Relaxed structures: R-3c LaAlO3(11-20) on Pca21 ZrO2(110)

1 cell of LaAlO3(11-20) on 1 of ZrO2(110), with [1-10-1] along [001]; the film is strained by −3.3% and −4.8% in the plane and +2.2% along its normal. The learned potential PET-MAD placed the film on the substrate, for up to three pairs of terminations. DFT then relaxed up to 6 Å on each side of the interface, with the rest of the substrate held and the rest of the film rigid, and the same atoms of each slab alone.

The interface (14 Al, 14 La, 82 O and 20 Zr atoms), relaxed in r2SCAN+rVV10:
130
Lattice="5.0854 0 0 0 7.3101 0 0 0 51.2" pbc="T T F"
O 2.822 5.507 6.801
Zr 2.353 3.627 7.568
O 3.853 1.583 7.671
O 1.371 1.667 7.689
Zr 2.623 7.285 7.733
O 0.573 4.38 7.832
O 1.244 6.842 9.189
Zr 0.017 1.344 9.306
O 3.165 4.057 9.272
O 3.82 6.774 9.364
Zr 0.008 5.056 9.627
O 0.665 3.089 10.15
O 3.212 1.618 10.516
Zr 2.52 6.98 11.104
Zr 2.534 3.383 11.233
O 1.275 5.254 11.341
O 0.701 0.701 11.41
O 3.812 5.104 11.456
O 3.252 0.184 12.905
O 1.272 3.077 12.872
O 3.814 2.944 13
Zr 0.008 4.796 13.127
Zr 0.008 1.261 13.252
O 0.709 6.601 13.764
O 3.252 5.098 14.216
Zr 2.551 3.129 14.728
Zr 2.551 6.904 14.853
O 1.272 1.446 14.979
O 3.814 1.312 15.107
O 0.709 4.205 15.074
O 1.272 6.585 16.524
O 3.252 3.693 16.557
O 3.814 6.452 16.652
Zr 0.008 0.994 16.779
Zr 0.008 4.769 16.904
O 0.709 2.799 17.416
O 3.252 1.297 17.868
Zr 2.551 6.637 18.38
Zr 2.551 3.102 18.505
O 1.272 4.954 18.631
O 0.709 0.403 18.726
O 3.814 4.821 18.759
O 1.285 2.814 20.19
O 3.246 7.101 20.184
O 3.824 2.708 20.327
Zr 0.044 4.504 20.433
Zr 5.049 0.951 20.538
O 0.723 6.341 21.009
O 3.564 4.838 21.849
Zr 2.615 2.821 22.061
O 3.676 0.892 22.245
Zr 2.397 6.566 22.228
O 1.16 1.286 22.309
O 1.078 4.142 22.444
O 3.93 2.887 23.658
O 1.042 6.503 23.873
Zr 4.822 0.879 24.018
Zr 4.835 4.734 24
O 3.616 6.424 23.998
O 1.011 1.321 25.619
O 1.005 4.382 25.605
O 3.692 1.088 25.748
O 3.694 4.542 25.781
La 2.348 6.472 26.113
La 2.436 2.832 26.782
Al 4.977 0.911 27.035
Al 4.973 4.759 27.039
O 5.054 6.49 27.059
O 1.179 1.263 28.247
O 1.183 4.409 28.247
O 3.793 1.277 28.328
O 3.797 4.394 28.336
O 2.466 6.491 29.372
Al 2.458 1.012 29.606
Al 2.471 4.659 29.608
La 5.003 6.49 29.686
La 5.013 2.836 29.79
O 2.448 2.835 29.932
O 1.167 0.866 30.999
O 1.204 4.799 31.042
O 3.746 4.799 31.02
O 3.709 0.879 31.061
O 5.006 2.836 32.265
Al 5.008 1.008 32.413
La 2.465 2.836 32.393
Al 5.008 4.663 32.413
La 2.466 6.491 32.434
O 5.008 6.491 32.562
O 1.243 1.1 33.728
O 3.686 4.573 33.727
O 3.786 1.098 33.831
O 1.142 4.572 33.832
O 2.464 6.491 34.998
Al 2.465 1.008 35.146
Al 2.465 4.663 35.146
La 5.008 6.491 35.126
La 5.008 2.836 35.167
O 2.465 2.836 35.295
O 1.143 0.918 36.46
O 3.786 4.755 36.46
O 3.685 0.917 36.565
O 1.244 4.753 36.564
O 5.006 2.836 37.73
Al 5.008 1.008 37.879
La 2.465 2.836 37.858
Al 5.008 4.663 37.879
La 2.466 6.491 37.899
O 5.008 6.491 38.028
O 1.199 1.101 39.236
O 3.737 1.097 39.236
O 3.682 4.58 39.178
O 1.145 4.568 39.293
O 2.44 6.491 40.464
La 5.022 6.494 40.55
Al 2.46 1.008 40.619
La 5.018 2.829 40.603
Al 2.453 4.664 40.621
O 2.468 2.836 40.743
O 3.822 4.75 41.842
O 3.794 0.92 41.872
O 1.206 0.938 42.049
O 1.234 4.736 42.085
Al 4.88 0.982 43.298
Al 4.888 4.689 43.289
O 0.09 2.833 43.441
La 2.519 2.832 43.374
La 2.514 6.492 43.479
O 0.114 6.494 43.654
O 3.448 1.039 44.438
O 3.454 4.633 44.419

The strained slab of R-3c LaAlO3(11-20) alone (14 Al, 14 La and 42 O atoms), relaxed in r2SCAN+rVV10:
70
Lattice="5.0854 0 0 0 7.3101 0 0 0 32" pbc="T T F"
O 3.47 0.972 6.718
O 3.466 4.71 6.695
O 0.116 2.843 7.47
La 2.518 2.843 7.594
O 0.095 6.491 7.733
La 2.52 6.492 7.743
Al 4.885 4.637 7.84
Al 4.894 1.043 7.85
O 1.249 1.107 9.036
O 1.217 4.574 9.074
O 3.833 1.112 9.295
O 3.801 4.556 9.258
O 2.476 6.493 10.359
Al 2.465 1.013 10.514
Al 2.474 4.663 10.515
La 5.026 6.488 10.524
La 5.037 2.843 10.569
O 2.451 2.837 10.701
O 1.149 0.903 11.835
O 1.208 4.77 11.898
O 3.748 4.768 11.9
O 3.689 0.913 11.964
O 5.018 2.838 13.119
La 2.477 2.838 13.247
Al 5.019 1.011 13.267
Al 5.019 4.666 13.267
La 2.477 6.493 13.288
O 5.019 6.493 13.416
O 1.254 1.102 14.582
O 3.697 4.576 14.581
O 3.798 1.101 14.686
O 1.154 4.575 14.686
O 2.475 6.493 15.852
Al 2.476 1.011 16
La 5.019 2.838 16.021
Al 2.476 4.666 16
La 5.019 6.493 15.98
O 2.477 2.838 16.149
O 1.155 0.921 17.314
O 3.797 4.757 17.315
O 3.696 0.92 17.419
O 1.255 4.756 17.419
O 5.018 2.838 18.585
Al 5.019 1.011 18.733
La 2.477 2.838 18.713
Al 5.019 4.666 18.733
La 2.477 6.493 18.754
O 5.019 6.493 18.882
O 3.694 4.582 20.033
O 1.21 1.104 20.09
O 3.749 1.1 20.091
O 1.157 4.57 20.147
O 2.451 6.493 21.318
La 5.034 6.497 21.404
Al 2.472 1.01 21.474
La 5.029 2.832 21.457
Al 2.464 4.667 21.475
O 2.479 2.838 21.597
O 3.805 0.922 22.727
O 3.834 4.752 22.697
O 1.217 0.94 22.904
O 1.246 4.739 22.939
Al 4.9 4.692 24.143
Al 4.892 0.985 24.152
La 2.53 2.834 24.228
O 0.102 2.836 24.296
La 2.525 6.495 24.334
O 0.126 6.496 24.508
O 3.459 1.041 25.292
O 3.465 4.636 25.273

The interface (14 Al, 14 La, 82 O and 20 Zr atoms), relaxed in r2SCAN+rVV10:
130
Lattice="5.0854 0 0 0 7.3101 0 0 0 51.2" pbc="T T F"
O 2.822 5.507 6.804
Zr 2.353 3.627 7.571
O 3.853 1.583 7.674
O 1.371 1.667 7.692
Zr 2.623 7.285 7.736
O 0.573 4.38 7.835
O 1.244 6.842 9.192
Zr 0.017 1.344 9.31
O 3.165 4.057 9.275
O 3.82 6.774 9.368
Zr 0.008 5.056 9.63
O 0.665 3.089 10.154
O 3.212 1.618 10.519
Zr 2.52 6.98 11.107
Zr 2.534 3.383 11.236
O 1.275 5.254 11.344
O 0.701 0.701 11.414
O 3.812 5.104 11.459
O 3.252 0.184 12.909
O 1.272 3.077 12.876
O 3.814 2.944 13.004
Zr 0.008 4.796 13.13
Zr 0.008 1.261 13.255
O 0.709 6.601 13.767
O 3.252 5.098 14.219
Zr 2.551 3.129 14.731
Zr 2.551 6.904 14.856
O 1.272 1.446 14.983
O 3.814 1.312 15.111
O 0.709 4.205 15.078
O 1.272 6.585 16.528
O 3.252 3.693 16.561
O 3.814 6.452 16.656
Zr 0.008 0.994 16.782
Zr 0.008 4.769 16.907
O 0.709 2.799 17.419
O 3.252 1.297 17.871
Zr 2.551 6.637 18.383
Zr 2.551 3.102 18.508
O 1.272 4.954 18.635
O 0.709 0.403 18.73
O 3.814 4.821 18.763
O 1.29 2.819 20.186
O 3.248 7.104 20.196
O 3.827 2.682 20.348
Zr 0.043 4.497 20.402
Zr 5.053 0.931 20.558
O 0.736 6.324 20.986
O 3.595 4.824 21.828
Zr 2.62 2.775 22.077
O 3.656 0.858 22.316
O 1.133 1.309 22.298
Zr 2.372 6.526 22.254
O 1.12 4.178 22.411
O 3.833 2.958 23.767
O 0.949 6.521 23.791
Zr 4.908 4.733 23.868
Zr 4.684 0.801 24.144
O 3.492 6.203 24.101
O 0.863 1.283 25.606
O 0.797 4.431 25.622
O 3.407 1.096 25.695
La 2.13 6.562 26.356
O 4.761 6.461 26.683
Al 4.701 1.018 27.025
La 2.151 2.778 26.953
Al 4.775 4.705 27.138
O 4.587 2.893 27.219
O 3.204 4.904 28.004
O 0.984 0.902 28.23
O 3.506 0.853 28.388
O 0.755 4.763 28.514
O 2.217 2.851 29.471
Al 2.189 0.99 29.654
La 4.73 2.817 29.731
Al 2.171 4.697 29.653
La 4.713 6.529 29.719
O 2.17 6.495 29.927
O 3.542 4.574 30.937
O 0.87 1.127 30.996
O 3.408 1.121 31.111
O 0.998 4.542 31.149
O 4.731 6.496 32.277
Al 4.73 1.014 32.425
La 2.187 2.841 32.446
Al 4.73 4.669 32.426
La 2.187 6.496 32.405
O 4.729 2.841 32.575
O 0.966 0.924 33.739
O 3.409 4.761 33.74
O 3.51 0.923 33.844
O 0.866 4.759 33.844
O 2.188 2.841 35.01
La 4.73 2.841 35.138
Al 2.187 1.014 35.158
Al 2.187 4.669 35.158
La 4.729 6.496 35.179
O 2.187 6.496 35.307
O 0.866 1.105 36.473
O 3.509 4.579 36.472
O 3.409 1.104 36.577
O 0.967 4.578 36.577
O 4.731 6.496 37.743
Al 4.73 1.014 37.891
La 2.187 2.841 37.912
Al 4.73 4.669 37.891
La 2.187 6.496 37.871
O 4.729 2.841 38.04
O 1.002 0.929 39.155
O 3.372 4.756 39.157
O 3.538 0.933 39.344
O 0.837 4.749 39.343
O 2.189 2.841 40.494
Al 2.193 1.012 40.631
La 4.729 2.84 40.571
Al 2.18 4.671 40.63
La 4.729 6.495 40.622
O 2.187 6.497 40.744
O 0.8 1.085 41.787
O 3.572 4.6 41.787
O 3.378 1.079 42.196
O 0.994 4.604 42.192
Al 4.917 1.033 43.287
Al 4.542 4.649 43.286
La 2.186 6.494 43.401
O 4.73 6.495 43.376
La 2.186 2.841 43.501
O 4.729 2.842 43.568
O 1.236 0.977 44.449
O 3.134 4.704 44.447

The strained slab of R-3c LaAlO3(11-20) alone (14 Al, 14 La and 42 O atoms), relaxed in r2SCAN+rVV10:
70
Lattice="5.0854 0 0 0 7.3101 0 0 0 32" pbc="T T F"
O 3.156 1.048 6.7
O 1.258 4.629 6.7
La 2.208 6.494 7.631
O 4.751 6.494 7.588
La 2.207 2.839 7.736
O 4.75 2.839 7.781
Al 4.559 0.991 7.856
Al 4.941 4.686 7.856
O 1.017 0.943 8.941
O 3.398 4.735 8.941
O 3.595 0.937 9.36
O 0.82 4.739 9.36
O 2.208 2.839 10.387
Al 2.206 1.014 10.521
La 4.75 2.838 10.517
Al 2.21 4.663 10.521
La 4.75 6.494 10.561
O 2.207 6.494 10.657
O 0.853 1.095 11.797
O 3.563 4.583 11.797
O 3.39 1.102 12
O 1.026 4.574 12
O 4.752 6.493 13.12
La 2.208 6.493 13.248
Al 4.751 1.011 13.268
La 2.207 2.838 13.289
Al 4.751 4.666 13.268
O 4.75 2.838 13.417
O 0.987 0.921 14.582
O 3.43 4.758 14.583
O 3.53 0.92 14.687
O 0.887 4.756 14.687
O 2.209 2.838 15.853
Al 2.208 1.011 16.001
La 4.75 2.838 15.981
Al 2.208 4.666 16.001
La 4.75 6.493 16.022
O 2.208 6.493 16.15
O 0.887 1.103 17.316
O 3.53 4.576 17.315
O 3.429 1.101 17.419
O 0.988 4.575 17.42
O 4.752 6.493 18.585
Al 4.751 1.011 18.734
Al 4.751 4.666 18.734
La 2.208 6.493 18.713
La 2.207 2.838 18.755
O 4.75 2.838 18.883
O 1.023 0.926 19.998
O 3.393 4.753 20
O 3.559 0.93 20.187
O 0.858 4.746 20.185
O 2.21 2.838 21.337
La 4.75 2.837 21.413
Al 2.213 1.009 21.474
Al 2.201 4.668 21.473
La 4.749 6.492 21.464
O 2.208 6.494 21.587
O 0.821 1.082 22.63
O 3.593 4.597 22.629
O 3.398 1.076 23.038
O 1.015 4.601 23.034
Al 4.938 1.03 24.13
Al 4.562 4.646 24.129
La 2.207 6.491 24.244
O 4.751 6.492 24.219
La 2.207 2.838 24.344
O 4.75 2.839 24.41
O 1.257 0.974 25.292
O 3.154 4.701 25.29

The interface (14 Al, 14 La, 82 O and 20 Zr atoms), relaxed in r2SCAN+rVV10:
130
Lattice="5.0854 0 0 0 7.3101 0 0 0 51.2" pbc="T T F"
O 2.822 5.507 6.801
Zr 2.353 3.627 7.568
O 3.853 1.583 7.671
O 1.371 1.667 7.689
Zr 2.623 7.285 7.733
O 0.573 4.38 7.832
O 1.244 6.842 9.189
Zr 0.017 1.344 9.306
O 3.165 4.057 9.272
O 3.82 6.774 9.364
Zr 0.008 5.056 9.627
O 0.665 3.089 10.15
O 3.212 1.618 10.516
Zr 2.52 6.98 11.104
Zr 2.534 3.383 11.233
O 1.275 5.254 11.341
O 0.701 0.701 11.41
O 3.812 5.104 11.456
O 3.252 0.184 12.905
O 1.272 3.077 12.872
O 3.814 2.944 13
Zr 0.008 4.796 13.127
Zr 0.008 1.261 13.252
O 0.709 6.601 13.764
O 3.252 5.098 14.216
Zr 2.551 3.129 14.728
Zr 2.551 6.904 14.853
O 1.272 1.446 14.979
O 3.814 1.312 15.107
O 0.709 4.205 15.074
O 1.272 6.585 16.524
O 3.252 3.693 16.557
O 3.814 6.452 16.652
Zr 0.008 0.994 16.779
Zr 0.008 4.769 16.904
O 0.709 2.799 17.416
O 3.252 1.297 17.868
Zr 2.551 6.637 18.38
Zr 2.551 3.102 18.505
O 1.272 4.954 18.631
O 0.709 0.403 18.726
O 3.814 4.821 18.759
O 1.29 2.818 20.182
O 3.247 7.105 20.193
O 3.827 2.681 20.344
Zr 0.043 4.496 20.398
Zr 5.053 0.93 20.555
O 0.735 6.324 20.983
O 3.596 4.824 21.823
Zr 2.62 2.774 22.072
O 3.656 0.855 22.314
O 1.133 1.309 22.296
Zr 2.369 6.524 22.252
O 1.124 4.182 22.407
O 3.839 2.956 23.756
O 0.946 6.524 23.792
Zr 4.905 4.734 23.861
Zr 4.677 0.798 24.142
O 3.487 6.199 24.096
O 0.846 1.269 25.634
O 0.788 4.424 25.616
O 3.386 1.097 25.672
La 2.116 6.563 26.366
O 4.735 6.455 26.668
Al 4.664 1.014 27.02
La 2.124 2.776 26.964
Al 4.76 4.702 27.129
O 4.55 2.893 27.211
O 3.224 4.909 28.058
O 3.422 0.822 28.33
O 0.9 0.915 28.282
O 0.77 4.767 28.47
O 2.197 2.847 29.468
Al 2.163 0.987 29.656
La 4.705 2.822 29.732
Al 2.139 4.695 29.655
La 4.68 6.52 29.707
O 2.134 6.494 29.936
O 3.432 1.122 31.047
O 3.462 4.57 30.997
O 0.89 1.133 31.054
O 0.916 4.529 31.086
O 4.702 6.495 32.275
Al 4.701 1.013 32.423
La 2.157 2.84 32.444
Al 4.701 4.668 32.423
La 2.158 6.495 32.403
O 4.7 2.84 32.572
O 3.38 0.921 33.738
O 0.937 4.758 33.737
O 0.837 0.923 33.842
O 3.48 4.759 33.842
O 2.159 2.84 35.008
La 4.7 2.84 35.136
Al 2.158 1.013 35.156
Al 2.158 4.668 35.156
La 4.7 6.495 35.177
O 2.158 6.495 35.305
O 3.479 1.103 36.47
O 0.837 4.576 36.471
O 0.938 1.104 36.575
O 3.379 4.578 36.575
O 4.702 6.495 37.741
Al 4.701 1.013 37.889
La 2.157 2.84 37.91
Al 4.701 4.668 37.889
La 2.158 6.495 37.869
O 4.7 2.84 38.038
O 0.93 0.917 39.2
O 3.386 4.762 39.201
O 3.466 0.931 39.295
O 0.85 4.749 39.293
O 2.158 2.84 40.483
Al 2.154 1.011 40.628
La 4.699 2.841 40.571
Al 2.161 4.669 40.627
La 4.699 6.497 40.617
O 2.16 6.496 40.75
O 0.78 1.089 41.804
O 3.531 4.588 41.805
O 3.36 1.082 42.177
O 0.951 4.6 42.171
Al 4.891 1.034 43.293
Al 4.508 4.648 43.292
La 2.156 6.496 43.394
O 4.7 6.495 43.377
La 2.156 2.844 43.497
O 4.701 2.842 43.582
O 1.215 0.975 44.452
O 3.095 4.707 44.451

The strained slab of R-3c LaAlO3(11-20) alone (14 Al, 14 La and 42 O atoms), relaxed in r2SCAN+rVV10:
70
Lattice="5.0854 0 0 0 7.3101 0 0 0 32" pbc="T T F"
O 3.116 1.05 6.694
O 1.236 4.625 6.694
La 2.176 6.492 7.631
O 4.719 6.492 7.57
La 2.176 2.837 7.74
Al 4.524 0.988 7.848
O 4.718 2.837 7.778
Al 4.914 4.686 7.848
O 0.971 0.937 8.959
O 3.381 4.738 8.959
O 3.551 0.926 9.339
O 0.801 4.748 9.339
O 2.177 2.837 10.377
Al 2.184 1.012 10.522
La 4.719 2.837 10.519
Al 2.168 4.662 10.522
La 4.719 6.492 10.559
O 2.176 6.492 10.668
O 0.867 1.096 11.847
O 3.486 4.579 11.847
O 3.405 1.111 11.949
O 0.948 4.562 11.949
O 4.721 6.492 13.12
La 2.176 6.492 13.248
Al 4.72 1.009 13.268
La 2.176 2.837 13.289
Al 4.72 4.665 13.268
O 4.719 2.837 13.417
O 3.398 0.918 14.583
O 0.956 4.754 14.582
O 0.855 0.919 14.687
O 3.499 4.755 14.687
O 2.178 2.837 15.853
Al 2.177 1.009 16.001
La 4.719 2.837 15.98
Al 2.177 4.664 16.001
La 4.719 6.492 16.022
O 2.176 6.492 16.15
O 3.498 1.099 17.315
O 0.856 4.573 17.315
O 0.957 1.1 17.42
O 3.398 4.574 17.419
O 4.721 6.492 18.585
Al 4.72 1.009 18.734
Al 4.72 4.665 18.733
La 2.176 6.492 18.713
La 2.176 2.837 18.754
O 4.719 2.837 18.883
O 0.949 0.913 20.044
O 3.405 4.759 20.046
O 3.485 0.928 20.14
O 0.869 4.746 20.138
O 2.176 2.836 21.328
La 4.718 2.838 21.415
Al 2.172 1.008 21.473
Al 2.179 4.666 21.472
La 4.718 6.493 21.462
O 2.179 6.492 21.594
O 0.799 1.085 22.648
O 3.55 4.585 22.649
O 3.379 1.079 23.022
O 0.97 4.596 23.016
Al 4.91 1.03 24.138
Al 4.527 4.644 24.137
La 2.175 6.493 24.239
O 4.719 6.491 24.222
La 2.175 2.84 24.342
O 4.72 2.838 24.427
O 1.234 0.972 25.297
O 3.114 4.704 25.296
